Relaxed structures: P212121 GeF2(100) on P42/nmc ZrO2(001)

2 cells of GeF2(100) on 6 of ZrO2(001), with [010] along [110]; the film is strained by −0.1% and −4.1% in the plane and +2.1% along its normal. The learned potential PET-MAD placed the film on the substrate, for up to three pairs of terminations. DFT then relaxed up to 6 Å on each side of the interface, with the rest of the substrate held and the rest of the film rigid, and the same atoms of each slab alone.

The strained slab of P212121 GeF2(100) alone (72 F and 36 Ge atoms), relaxed in r2SCAN+rVV10:
108
Lattice="3.5958 3.5958 0 -10.7875 10.7875 0 0 0 34.56" pbc="T T F"
Ge 2.146 3.481 6.924
Ge -3.247 8.882 6.926
F 0.364 3.322 7.45
F -5.026 8.721 7.46
F -2.283 3.43 7.982
F -2.763 7.54 8.033
F -7.673 8.83 7.987
F -8.155 12.933 8.038
F -1.061 1.117 8.363
F -6.457 6.516 8.369
Ge -0.987 2.967 9.095
Ge -6.381 8.367 9.102
Ge -3.609 5.583 9.233
Ge -9.006 10.974 9.24
F -1.848 5.536 9.894
F -7.248 10.93 9.904
F 0.811 5.538 10.346
F -4.579 10.935 10.364
F 1.35 1.42 10.556
F -4.044 6.813 10.552
F -4.061 4.186 10.732
F -9.454 9.572 10.739
Ge -0.479 6.069 11.526
Ge -5.876 11.457 11.542
Ge 2.134 3.318 11.607
Ge -3.261 8.711 11.608
F 0.405 3.409 12.298
F -4.987 8.809 12.305
F -2.261 3.438 12.7
F -7.656 8.832 12.702
F -2.801 7.531 12.975
F -8.194 12.921 12.97
F -0.987 1.206 13.114
F -6.381 6.599 13.114
Ge -3.668 5.621 13.905
Ge -9.061 11.015 13.905
Ge -1.036 2.874 13.961
Ge -6.43 8.268 13.961
F -1.952 5.535 14.674
F -7.345 10.929 14.674
F 0.717 5.521 14.884
F -4.677 10.915 14.884
F 1.222 1.304 15.331
F -4.172 6.697 15.331
F -0.551 7.698 15.367
F -5.945 13.092 15.367
Ge 2.127 3.267 16.149
Ge -3.266 8.66 16.149
Ge -0.5 6.022 16.204
Ge -5.893 11.416 16.204
F 0.428 3.366 16.939
F -4.966 8.76 16.939
F -2.241 3.383 17.141
F -7.635 8.777 17.141
F -0.987 1.206 17.616
F -6.381 6.599 17.616
F -2.767 7.568 17.56
F -8.161 12.962 17.56
Ge -3.668 5.621 18.408
Ge -9.061 11.015 18.408
Ge -1.036 2.874 18.463
Ge -6.43 8.268 18.463
F -1.952 5.535 19.176
F -7.345 10.929 19.176
F 0.717 5.521 19.386
F -4.677 10.915 19.386
F 1.222 1.304 19.834
F -4.172 6.697 19.834
F -0.551 7.698 19.869
F -5.945 13.092 19.869
Ge 2.127 3.267 20.651
Ge -0.5 6.022 20.706
Ge -3.266 8.66 20.651
Ge -5.893 11.416 20.706
F 0.428 3.366 21.441
F -4.966 8.76 21.441
F -2.241 3.383 21.643
F -7.635 8.777 21.643
F -2.722 7.49 21.984
F -8.116 12.884 21.984
F -0.982 1.178 22.265
F -6.376 6.571 22.265
Ge -1.06 2.892 22.998
Ge -6.454 8.286 22.998
Ge -3.703 5.686 23.053
Ge -9.097 11.079 23.053
F -1.992 5.632 23.868
F -7.386 11.026 23.868
F 0.645 5.687 24.049
F -4.749 11.081 24.049
F 1.187 1.565 24.264
F -4.207 6.959 24.264
F -0.675 7.856 24.71
F -6.068 13.25 24.71
Ge -0.604 6.108 25.366
Ge -5.997 11.502 25.366
Ge 2.201 3.345 25.546
Ge -3.192 8.739 25.546
F 0.335 3.246 26.266
F -5.059 8.64 26.266
F -2.253 3.414 26.576
F -7.646 8.807 26.576
F -2.74 7.446 26.663
F -8.134 12.84 26.663
F -1.109 1.129 27.201
F -6.503 6.523 27.201
Ge -0.918 2.922 27.7
Ge -6.312 8.316 27.7
